Relaxed structures from a DFT study of these cases:
- an O vacancy with added N near the interface of amorphous HfO2 on amorphous In3GaZn2O8
- an O vacancy near the interface of amorphous HfO2 on amorphous In3GaZn2O8

They can include metastable forms and reference structures, such as a clean host or a free molecule. Learned potentials proposed many of the starting structures, and made any amorphous part.

A periodic cell (Ga10Hf40In30NO159Zn20, charge +3, net moment 2 μB), relaxed in r2SCAN:
260
Lattice="11 0 0 0 11 0 0 0 26.6804" pbc="T T T"
O 5.226 3.327 0.008
In 1.635 9.256 0.225
O 4.374 5.83 0.292
O 4.474 0.088 0.618
O 3.393 8.296 0.66
Ga 0.867 4.136 0.751
O 10.445 5.368 0.918
O 0.288 7.837 1.099
Zn 4.871 1.843 1.196
O 7.587 9.977 1.17
In 9.555 2.273 1.319
O 7.042 5.35 1.364
Zn 6.805 7.362 1.451
O 8.762 7.465 1.526
In 9.597 9.471 1.78
O 0.636 10.331 1.801
Zn 5.747 4.117 2.027
O 1.935 5.14 1.951
In 4.615 9.539 1.996
O 0.519 2.805 2.068
In 3.627 6.543 2.065
O 6.494 2.272 2.343
Zn 7.192 0.396 2.417
In 8.823 5.443 2.41
Ga 0.707 6.512 2.38
O 9.219 0.564 2.513
In 1.66 1.064 2.462
O 3.452 2.181 2.571
O 5.319 7.683 2.737
O 9.029 3.402 2.969
O 2.965 10.445 3.104
O 2.083 7.425 3.217
O 4.655 5.043 3.33
Zn 3.071 3.893 3.397
O 5.691 10.697 3.486
O 10.497 6.027 3.675
In 1.407 9.234 3.796
Zn 4.186 0.839 3.943
O 10.193 9.2 3.883
Zn 7.497 2.559 4.002
In 10.962 3.659 4.127
O 0.595 1.388 4.335
O 7.892 5.734 4.319
In 9.825 0.239 4.596
In 5.738 6.603 4.644
In 9.177 7.479 4.739
O 7.218 8.198 4.747
O 1.86 4.103 4.822
O 7.852 0.752 4.919
In 6.556 9.985 5.36
O 3.419 1.407 5.545
O 3.8 6.97 5.631
O 7.004 3.167 5.746
O 9.749 3.76 5.739
O 1.774 9.294 5.819
Ga 8.036 4.729 5.94
In 1.478 1.183 6.314
In 2.596 5.359 6.321
O 4.667 9.782 6.31
O 6.269 5.593 6.383
O 10.601 0.074 6.539
Ga 3.321 8.501 6.545
O 9.833 7.997 6.602
Zn 5.449 3.637 6.932
Ga 4.194 0.463 6.964
In 7.565 1.47 7.027
Zn 0.275 9.195 7.055
O 7.428 10.387 7.209
O 5.51 1.614 7.437
O 8.754 5.356 7.544
O 0.959 5.604 7.505
O 3.792 4.292 7.564
In 10.552 4.034 7.745
O 2.666 0.311 7.932
O 0.815 2.3 7.97
Ga 9.102 7.096 8
O 9.052 2.364 8.099
Zn 6.314 6.104 8.211
O 2.833 8.109 8.276
In 10.262 0.609 8.598
O 6.306 4.108 8.817
O 7.489 7.604 8.773
O 0.467 9.803 8.896
Zn 1.448 6.761 9.025
In 6.991 9.705 9.112
O 10.391 7.061 9.316
Zn 2.093 1.964 9.407
Zn 5.388 1.328 9.467
In 4.301 4.476 9.626
In 2.61 9.803 9.556
O 4.931 10.394 9.597
O 7.263 1.219 9.675
O 9.024 10.052 9.74
In 7.995 3.405 9.771
O 10.04 4.268 9.839
O 3.958 2.454 9.906
O 5.259 6.443 9.866
O 2.63 5.677 10.263
Ga 10.486 8.829 10.289
O 10.411 1.221 10.545
O 1.33 8.057 10.718
O 2.308 0.466 10.771
Ga 9.795 5.939 10.812
In 7.002 7.095 11.03
In 3.757 7.217 11.137
In 8.49 0.59 11.246
O 1.642 2.969 11.226
O 7.996 5.285 11.174
O 6.619 9.117 11.177
O 9.152 7.688 11.362
In 10.592 3.049 11.612
O 3.521 9.172 11.644
Ga 5.126 10.139 11.579
Zn 0.747 0.395 11.845
O 8.477 2.707 11.77
In 3.563 1.921 11.956
O 4.065 4.09 12.082
In 2.032 4.804 12.12
O 10.801 9.709 12.103
O 5.443 0.895 12.233
O 10.874 5.265 12.199
O 5.396 6.782 12.569
In 1.361 8.383 12.806
Zn 8.062 4.239 12.894
O 8.053 10.704 13.025
In 9.138 8.818 13.132
O 10.836 1.517 13.167
O 2.598 6.613 13.207
Ga 5.008 5.105 13.251
O 2.648 1 13.616
O 5.213 9.855 13.691
O 6.414 4.089 13.788
O 10.73 7.534 13.9
O 1.246 3.948 13.974
Zn 5.883 8.055 14.016
O 7.733 7.701 14.077
Hf 6.391 0.394 14.206
O 9.207 4.626 14.401
Hf 10.997 5.616 14.374
Zn 3.402 10.363 14.376
Zn 9.815 0.712 14.671
Hf 1.206 2.049 14.679
O 2.249 8.778 14.724
O 4.35 5.277 15
O 5.224 1.918 15.077
Hf 3.189 6.971 15.32
O 8.136 0.331 15.387
O 0.547 10.977 15.398
Zn 8.304 6.675 15.535
O 10.434 2.412 15.66
Hf 5.845 3.871 15.742
O 4.923 7.98 15.708
O 1.527 5.92 15.822
O 2.506 2.341 16.228
O 5.884 10.738 16.19
O 7.516 2.747 16.332
O 10.028 5.934 16.269
Hf 9.256 3.85 16.384
O 7.018 5.384 16.382
O 3.188 10.653 16.383
Hf 1.373 9.728 16.646
Hf 4.377 1.196 16.806
O 7.676 7.891 17.046
Hf 5.891 8.921 17.244
Hf 7.864 0.868 17.278
O 2.583 7.776 17.305
O 10.879 8.243 17.311
O 4.695 3.409 17.364
O 0.182 4.065 17.567
Hf 0.666 6.356 17.622
O 9.608 10.637 17.625
Hf 2.044 3.247 17.912
O 8.675 4.58 18.205
O 5.976 1.259 18.273
O 9.26 1.997 18.283
Hf 7.121 5.958 18.345
Hf 9.123 8.765 18.265
O 5.349 7.259 18.381
O 7.324 10.037 18.454
O 1.397 10.568 18.532
O 3.397 1.824 18.682
O 2.243 5.128 18.695
O 4.7 9.74 18.785
O 0.905 2.052 19.107
Hf 3.568 8.007 19.153
Hf 10.514 0.468 19.27
Hf 5.23 2.957 19.387
Hf 10.111 3.604 19.376
O 8.409 7.137 19.446
O 6.14 4.701 19.459
O 10.73 5.806 19.488
O 1.512 7.64 19.703
O 10.175 9.343 19.895
Hf 2.596 0.548 20.079
Hf 6.209 10.941 20.063
O 6.812 2.175 20.46
Hf 1.582 5.695 20.598
O 3.704 6.568 20.581
O 9.866 1.903 20.714
O 8.783 4.442 20.705
O 4.555 1.001 20.755
O 2.963 9.557 20.752
O 0.729 0.075 21.032
O 0.553 3.929 21.005
O 7.973 10.764 20.966
O 4.282 3.647 21.093
Hf 9.371 6.302 21.085
Hf 0.793 8.964 21.124
O 5.833 9.525 21.633
O 2.32 1.841 21.731
Hf 7.527 3.387 21.819
O 0.182 6.91 21.863
Hf 0.337 2.105 22.04
O 8.001 7.493 22.014
Hf 4.433 5.471 22.143
O 6.462 5.067 22.366
Hf 7.842 9.454 22.393
O 2.337 5.573 22.492
Hf 4.134 2.158 22.611
Hf 4.025 9.174 22.62
O 10.063 9.23 22.619
O 1.98 8.567 22.852
O 8.97 5.332 23.047
O 4.17 0.109 23.211
O 6.229 2.232 23.154
O 8.888 2.623 23.208
O 4.749 7.293 23.191
O 4.145 4.039 23.616
Hf 7.301 6.447 23.704
O 0.355 0.691 23.773
O 0.439 3.26 23.783
Hf 1.397 6.812 23.767
O 8.42 10.75 24.044
O 7.038 8.461 24.178
Hf 10.441 9.979 24.335
Hf 7.543 1.64 24.479
Hf 9.714 4.179 24.539
O 3.238 1.955 24.622
O 3.887 9.199 24.792
O 10.992 5.826 24.909
O 5.795 5.762 24.968
O 2.853 6.268 25.022
Hf 1.242 1.959 25.181
O 0.57 8.406 25.164
Hf 4.01 0.141 25.293
O 6.173 0.328 25.319
O 8.451 6.023 25.444
Hf 4.536 7.367 25.514
O 8.053 3.287 25.558
Hf 3.878 4.356 25.585
Hf 7.277 9.654 25.849
O 9.227 8.941 25.868
O 1.97 0.158 25.999
O 10.148 0.356 26.184
Zn 6.888 4.703 26.235
N 8.989 0.806 26.334
O 10.66 2.974 26.258
O 2.165 3.558 26.275
Hf 10.033 7.057 26.283
O 5.994 8.312 26.632

A periodic cell (Ga10Hf40In30NO159Zn20, charge +1), relaxed in r2SCAN:
260
Lattice="11 0 0 0 11 0 0 0 26.6804" pbc="T T T"
O 5.188 3.36 0.047
In 1.647 9.256 0.228
O 4.329 5.825 0.303
O 4.456 0.106 0.616
Ga 0.804 4.098 0.745
O 3.423 8.308 0.681
O 10.447 5.401 0.949
O 0.396 7.778 1.091
Zn 4.824 1.857 1.197
In 9.423 2.116 1.188
O 7.354 9.873 1.321
O 7.008 5.403 1.375
Zn 6.854 7.463 1.437
O 8.81 7.474 1.597
In 9.527 9.531 1.717
O 0.595 10.298 1.794
O 0.425 2.712 1.996
Zn 5.715 4.138 2.003
O 1.917 5.07 1.96
In 4.711 9.551 1.961
In 3.611 6.555 2.077
In 1.621 1.028 2.409
O 6.412 2.272 2.392
In 8.806 5.393 2.382
Ga 0.69 6.453 2.382
Zn 7.145 0.411 2.454
O 9.156 0.477 2.591
O 3.393 2.164 2.571
O 5.324 7.675 2.742
O 9 3.332 2.89
O 2.952 10.411 3.055
O 4.62 5.036 3.341
O 2.064 7.342 3.279
Zn 3.014 3.893 3.357
O 5.653 10.7 3.553
O 10.479 5.956 3.681
In 1.399 9.195 3.744
Zn 4.126 0.826 3.919
O 10.206 9.155 3.873
Zn 7.505 2.546 3.992
In 10.911 3.574 4.061
O 0.574 1.351 4.321
O 7.872 5.704 4.299
In 9.808 0.174 4.594
In 5.732 6.581 4.622
In 9.178 7.455 4.683
O 1.808 4.03 4.818
O 7.213 8.166 4.808
O 7.843 0.742 4.964
In 6.542 9.966 5.372
O 3.401 1.382 5.55
O 3.793 6.937 5.648
O 6.987 3.157 5.741
O 9.73 3.726 5.714
O 1.769 9.279 5.79
Ga 8.029 4.713 5.917
In 1.458 1.179 6.288
In 2.566 5.319 6.271
O 6.26 5.578 6.377
O 4.661 9.751 6.353
O 10.59 0.056 6.543
Ga 3.3 8.478 6.531
O 9.829 7.967 6.573
Zn 5.436 3.631 6.908
Ga 4.178 0.443 6.959
In 7.552 1.462 7.012
Zn 0.267 9.175 7.023
O 7.414 10.376 7.231
O 5.495 1.598 7.439
O 3.773 4.274 7.542
O 8.746 5.335 7.53
O 0.956 5.573 7.5
In 10.535 4.012 7.717
O 2.651 0.308 7.939
O 0.799 2.282 7.963
Ga 9.1 7.078 7.973
O 9.036 2.345 8.104
Zn 6.312 6.094 8.197
O 2.814 8.097 8.272
In 10.251 0.591 8.593
O 6.295 4.099 8.815
O 7.493 7.584 8.775
O 0.451 9.78 8.883
Zn 1.443 6.744 9.005
In 6.98 9.686 9.117
O 10.382 7.044 9.303
Zn 2.089 1.941 9.389
Zn 5.377 1.314 9.457
In 2.596 9.79 9.546
In 4.286 4.468 9.597
O 4.921 10.383 9.611
O 7.249 1.221 9.7
In 7.985 3.39 9.77
O 10.031 4.252 9.829
O 9.013 10.041 9.752
O 3.949 2.447 9.901
O 5.253 6.435 9.858
O 2.626 5.665 10.257
Ga 10.48 8.812 10.28
O 10.405 1.208 10.543
O 1.318 8.041 10.714
O 2.299 0.452 10.769
Ga 9.793 5.923 10.799
In 6.999 7.076 11.025
In 3.754 7.202 11.137
O 1.638 2.96 11.217
O 7.995 5.271 11.176
O 6.607 9.096 11.177
In 8.486 0.581 11.254
O 9.152 7.673 11.356
In 10.589 3.039 11.608
O 3.51 9.156 11.644
Ga 5.118 10.127 11.588
O 8.477 2.699 11.778
Zn 0.741 0.39 11.851
In 3.557 1.915 11.949
O 4.059 4.08 12.087
In 2.028 4.793 12.118
O 10.8 9.7 12.1
O 5.433 0.886 12.238
O 10.871 5.254 12.192
O 5.395 6.771 12.567
In 1.366 8.377 12.8
Zn 8.068 4.232 12.907
O 8.047 10.685 13.028
In 9.139 8.805 13.127
O 10.836 1.516 13.171
O 2.598 6.602 13.199
Ga 5.001 5.097 13.258
O 2.647 0.996 13.61
O 5.215 9.844 13.684
O 6.415 4.093 13.792
O 10.733 7.526 13.892
O 1.25 3.942 13.974
Zn 5.886 8.043 14.022
O 7.736 7.682 14.068
Hf 6.39 0.391 14.218
O 9.223 4.607 14.407
Hf 0.003 5.611 14.381
Zn 3.408 10.363 14.378
Zn 9.825 0.713 14.689
Hf 1.213 2.043 14.692
O 2.261 8.771 14.71
O 4.351 5.281 15.005
O 5.237 1.921 15.081
Hf 3.191 6.977 15.332
O 8.136 0.352 15.389
O 0.554 10.97 15.389
Zn 8.312 6.689 15.553
O 10.451 2.411 15.673
O 4.929 7.978 15.712
Hf 5.859 3.876 15.758
O 1.527 5.927 15.826
O 2.514 2.352 16.228
O 5.881 10.732 16.177
O 7.53 2.761 16.335
O 10.031 5.937 16.265
Hf 9.275 3.855 16.41
O 7.021 5.398 16.385
O 3.193 10.665 16.363
Hf 1.384 9.727 16.658
Hf 4.39 1.2 16.818
O 7.685 7.907 17.043
Hf 7.88 0.883 17.294
O 2.587 7.791 17.304
O 10.882 8.248 17.311
Hf 5.893 8.93 17.259
O 4.702 3.413 17.362
O 0.196 4.089 17.572
Hf 0.672 6.361 17.646
O 9.615 10.651 17.627
Hf 2.061 3.266 17.919
O 8.686 4.596 18.215
O 5.999 1.27 18.265
O 9.272 2.02 18.279
Hf 9.13 8.778 18.282
Hf 7.131 5.972 18.354
O 5.358 7.277 18.391
O 7.33 10.042 18.451
O 1.423 10.583 18.503
O 3.42 1.832 18.677
O 2.256 5.154 18.694
O 4.691 9.761 18.764
O 0.92 2.066 19.072
Hf 3.569 8.022 19.181
Hf 10.547 0.48 19.27
Hf 5.249 2.956 19.415
Hf 10.123 3.617 19.408
O 6.138 4.71 19.432
O 8.417 7.147 19.446
O 10.734 5.818 19.497
O 1.52 7.659 19.713
O 10.199 9.356 19.89
Hf 2.654 0.538 20.08
Hf 6.253 10.956 20.095
O 6.847 2.2 20.458
Hf 1.595 5.719 20.619
O 3.723 6.583 20.603
O 4.599 1.02 20.748
O 9.935 1.902 20.709
O 8.792 4.431 20.737
O 3.005 9.556 20.749
O 8.031 10.797 20.941
O 0.783 0.074 20.993
O 0.597 3.943 20.986
O 4.342 3.667 21.129
Hf 9.363 6.304 21.117
Hf 0.792 8.984 21.171
O 5.878 9.562 21.631
O 2.38 1.866 21.667
Hf 7.497 3.395 21.888
O 0.186 6.913 21.872
Hf 0.416 2.1 22.039
O 8.01 7.528 22.001
Hf 4.453 5.487 22.189
O 6.473 5.11 22.383
Hf 7.952 9.495 22.403
O 2.344 5.589 22.503
Hf 4.071 9.183 22.631
O 10.112 9.281 22.628
Hf 4.168 2.167 22.669
O 2.029 8.553 22.835
O 8.968 5.399 23.055
O 4.183 0.114 23.2
O 6.235 2.238 23.172
O 8.896 2.641 23.209
O 4.835 7.325 23.199
O 0.549 0.645 23.644
O 4.148 4.056 23.651
Hf 7.306 6.536 23.737
O 0.419 3.227 23.772
Hf 1.397 6.837 23.786
O 8.479 10.773 24.011
O 7.19 8.551 24.204
Hf 10.489 10.097 24.405
Hf 9.716 4.218 24.535
Hf 7.645 1.651 24.57
O 3.2 1.943 24.619
O 3.88 9.202 24.787
O 0.004 5.848 24.922
O 5.801 5.817 24.983
O 2.854 6.267 25.014
Hf 1.061 1.902 25.239
O 0.57 8.422 25.151
Hf 3.999 0.165 25.284
O 6.164 0.363 25.308
O 8.007 3.448 25.462
O 8.462 6.147 25.459
Hf 3.805 4.339 25.611
Hf 4.542 7.388 25.557
O 10.234 0.583 25.867
Hf 7.375 9.796 25.906
O 1.974 0.136 26.014
O 9.315 9.046 26.079
O 10.602 3.122 26.213
Zn 6.868 4.781 26.241
N 8.804 0.811 26.33
O 2.124 3.489 26.292
Hf 10.068 7.091 26.312
O 6.044 8.329 26.56

A periodic cell (Ga10Hf40In30NO159Zn20, charge +2, net moment 1 μB), relaxed in r2SCAN:
260
Lattice="11 0 0 0 11 0 0 0 26.6804" pbc="T T T"
O 4.414 5.674 0.266
In 1.725 9.183 0.282
O 4.359 0.131 0.569
Ga 0.889 4.118 0.744
O 3.511 8.245 0.653
O 10.55 5.442 0.968
Zn 4.904 1.91 1.117
In 9.741 1.959 1.117
O 0.321 7.844 1.162
O 7.436 10.014 1.175
O 7.02 5.255 1.478
Zn 6.841 7.312 1.474
O 8.772 7.41 1.579
In 9.631 9.429 1.728
O 1.99 5.097 1.947
O 0.772 10.297 1.858
O 0.588 2.715 1.989
In 3.701 6.503 2.023
In 4.715 9.579 1.963
In 8.891 5.329 2.378
Ga 0.747 6.473 2.397
Zn 7.235 0.426 2.454
O 9.254 0.419 2.489
In 1.778 1.037 2.471
O 6.385 2.233 2.517
Zn 5.934 4.078 2.523
O 3.526 2.208 2.56
O 5.36 7.683 2.723
O 9.136 3.266 2.856
O 3.09 10.431 3.137
O 2.155 7.374 3.203
Zn 3.038 3.899 3.359
O 4.631 5.079 3.451
O 5.763 10.671 3.523
O 10.534 5.955 3.688
In 1.498 9.204 3.756
Zn 4.306 0.894 3.922
O 10.255 9.12 3.852
Zn 7.733 2.509 4.017
In 10.964 3.556 4.081
O 0.635 1.348 4.313
O 7.9 5.67 4.269
In 9.901 0.132 4.566
In 5.735 6.633 4.673
In 9.217 7.418 4.691
O 1.846 4.043 4.819
O 7.257 8.15 4.797
O 7.95 0.716 4.921
In 6.601 9.955 5.371
O 3.463 1.387 5.526
O 7.014 3.138 5.704
O 9.742 3.7 5.704
O 3.812 6.96 5.666
O 1.798 9.275 5.797
Ga 8.041 4.706 5.909
In 1.514 1.181 6.293
In 2.596 5.329 6.288
O 4.711 9.751 6.34
O 6.287 5.568 6.373
O 10.641 0.06 6.53
O 9.846 7.985 6.566
Ga 3.334 8.499 6.558
Ga 4.225 0.445 6.948
Zn 5.463 3.618 6.91
In 7.593 1.464 6.996
Zn 0.293 9.177 7.03
O 7.461 10.386 7.213
O 5.539 1.601 7.431
O 3.803 4.277 7.54
O 8.779 5.352 7.496
O 0.969 5.585 7.488
In 10.552 4.018 7.715
O 2.691 0.302 7.913
O 0.829 2.293 7.948
Ga 9.108 7.095 7.966
O 9.06 2.351 8.096
Zn 6.328 6.093 8.2
O 2.832 8.107 8.285
In 10.278 0.597 8.586
O 6.314 4.101 8.805
O 7.497 7.6 8.754
O 0.473 9.789 8.88
Zn 1.445 6.751 9.008
In 7.003 9.709 9.113
O 10.386 7.055 9.295
Zn 2.093 1.97 9.396
Zn 5.399 1.331 9.46
In 2.613 9.808 9.547
In 4.3 4.477 9.603
O 4.947 10.396 9.591
O 7.271 1.21 9.692
O 9.033 10.05 9.739
In 7.996 3.388 9.767
O 10.032 4.265 9.818
O 5.258 6.443 9.848
O 3.962 2.456 9.893
O 2.629 5.67 10.248
Ga 10.488 8.821 10.277
O 10.417 1.224 10.531
O 1.318 8.041 10.713
O 2.3 0.473 10.752
Ga 9.786 5.934 10.793
In 6.997 7.091 11.02
In 3.748 7.213 11.124
O 1.638 2.977 11.208
O 7.989 5.281 11.166
O 6.628 9.118 11.179
In 8.51 0.587 11.257
O 9.148 7.683 11.348
In 10.588 3.054 11.606
O 3.521 9.174 11.611
Ga 5.129 10.142 11.573
O 8.474 2.709 11.768
Zn 0.75 0.4 11.854
In 3.552 1.932 11.945
O 4.054 4.094 12.079
In 2.022 4.808 12.116
O 10.795 9.711 12.089
O 5.428 0.903 12.227
O 10.861 5.266 12.185
O 5.388 6.783 12.554
In 1.341 8.369 12.795
Zn 8.042 4.238 12.896
O 8.066 10.717 13.048
In 9.127 8.815 13.121
O 10.801 1.523 13.155
O 2.589 6.612 13.193
Ga 4.986 5.115 13.256
O 2.599 0.999 13.577
O 5.197 9.861 13.671
O 6.394 4.1 13.792
O 10.711 7.532 13.889
O 1.219 3.944 13.962
Zn 5.87 8.061 13.999
O 7.72 7.709 14.075
Hf 6.364 0.416 14.212
Zn 3.375 10.37 14.332
O 9.195 4.615 14.4
Hf 10.973 5.615 14.374
Zn 9.766 0.721 14.665
Hf 1.169 2.046 14.679
O 2.233 8.775 14.697
O 4.318 5.295 14.996
O 5.202 1.929 15.08
Hf 3.157 6.99 15.338
O 8.083 0.41 15.41
O 0.474 10.95 15.372
Zn 8.288 6.721 15.567
O 10.414 2.42 15.66
O 4.905 7.983 15.69
Hf 5.817 3.892 15.755
O 1.498 5.931 15.822
O 2.465 2.373 16.21
O 5.852 10.744 16.165
O 10.005 5.963 16.256
O 3.111 10.704 16.298
O 7.483 2.796 16.369
Hf 9.245 3.87 16.395
O 6.957 5.441 16.378
Hf 1.348 9.736 16.634
Hf 4.336 1.192 16.813
O 7.656 7.955 17.05
Hf 5.834 8.944 17.214
Hf 7.8 0.911 17.316
O 4.647 3.42 17.344
O 2.539 7.814 17.311
O 10.822 8.285 17.375
O 0.156 4.103 17.561
Hf 0.658 6.412 17.634
O 9.508 10.659 17.668
Hf 2.03 3.303 17.893
O 8.642 4.626 18.198
O 5.928 1.258 18.262
O 9.248 2.05 18.256
Hf 7.072 5.993 18.345
Hf 9.06 8.784 18.336
O 5.323 7.355 18.416
O 1.295 10.646 18.471
O 4.52 9.883 18.559
O 7.258 10.039 18.554
O 3.355 1.856 18.652
O 2.211 5.17 18.697
O 0.878 2.127 19.116
Hf 10.491 0.54 19.226
Hf 3.587 8.124 19.273
Hf 5.224 2.953 19.382
Hf 10.079 3.654 19.378
O 6.044 4.749 19.398
O 8.373 7.14 19.45
O 10.705 5.854 19.473
O 1.484 7.7 19.728
Hf 2.521 0.608 20.044
O 9.986 9.432 20.063
Hf 5.992 10.75 20.081
O 6.819 2.255 20.422
Hf 1.566 5.762 20.605
O 3.655 6.586 20.617
O 4.507 1.009 20.707
O 9.8 1.928 20.72
O 8.736 4.458 20.698
O 2.771 9.652 20.719
O 0.66 0.147 20.984
O 0.494 4 21.007
O 5.225 9.091 20.961
O 4.279 3.635 21.084
Hf 9.366 6.299 21.072
Hf 0.752 9.042 21.189
O 7.416 10.7 21.489
O 2.295 1.885 21.676
Hf 7.513 3.368 21.84
O 0.152 6.953 21.882
Hf 0.327 2.146 22.021
O 8.072 7.549 21.999
Hf 4.436 5.441 22.121
O 6.47 5.075 22.33
O 2.322 5.59 22.494
Hf 3.995 9.08 22.546
Hf 4.104 2.117 22.602
Hf 8.335 9.432 22.593
O 2.026 8.53 22.826
O 10.325 9.373 22.866
O 8.977 5.37 23.032
O 4.215 0.018 23.112
O 6.16 2.236 23.141
O 4.864 7.249 23.202
O 8.814 2.654 23.309
O 0.391 0.779 23.649
O 4.086 4.01 23.573
Hf 7.327 6.444 23.687
O 0.423 3.298 23.771
Hf 1.391 6.823 23.776
O 7.339 8.476 24.157
O 8.591 10.795 24.311
Hf 7.458 1.521 24.455
Hf 9.764 4.229 24.537
O 3.17 1.86 24.567
O 3.976 9.097 24.749
Hf 10.681 10.213 24.74
O 5.845 5.709 24.924
O 0.005 5.842 24.907
O 2.849 6.215 25.022
Hf 3.967 0.055 25.199
O 6.133 0.129 25.208
Hf 1.07 1.91 25.216
O 0.588 8.342 25.239
Hf 3.818 4.223 25.53
O 8.486 5.996 25.468
Hf 4.551 7.277 25.477
O 1.915 10.823 25.645
O 7.975 3.27 25.684
Hf 7.317 9.613 25.887
O 10.619 0.698 26.209
O 10.622 3.248 26.198
O 9.354 9.071 26.162
O 2.177 3.409 26.316
Hf 10.069 7.054 26.314
N 8.029 2.111 26.449
O 5.27 3.138 26.376
Zn 6.609 4.717 26.386
O 6.12 8.131 26.525
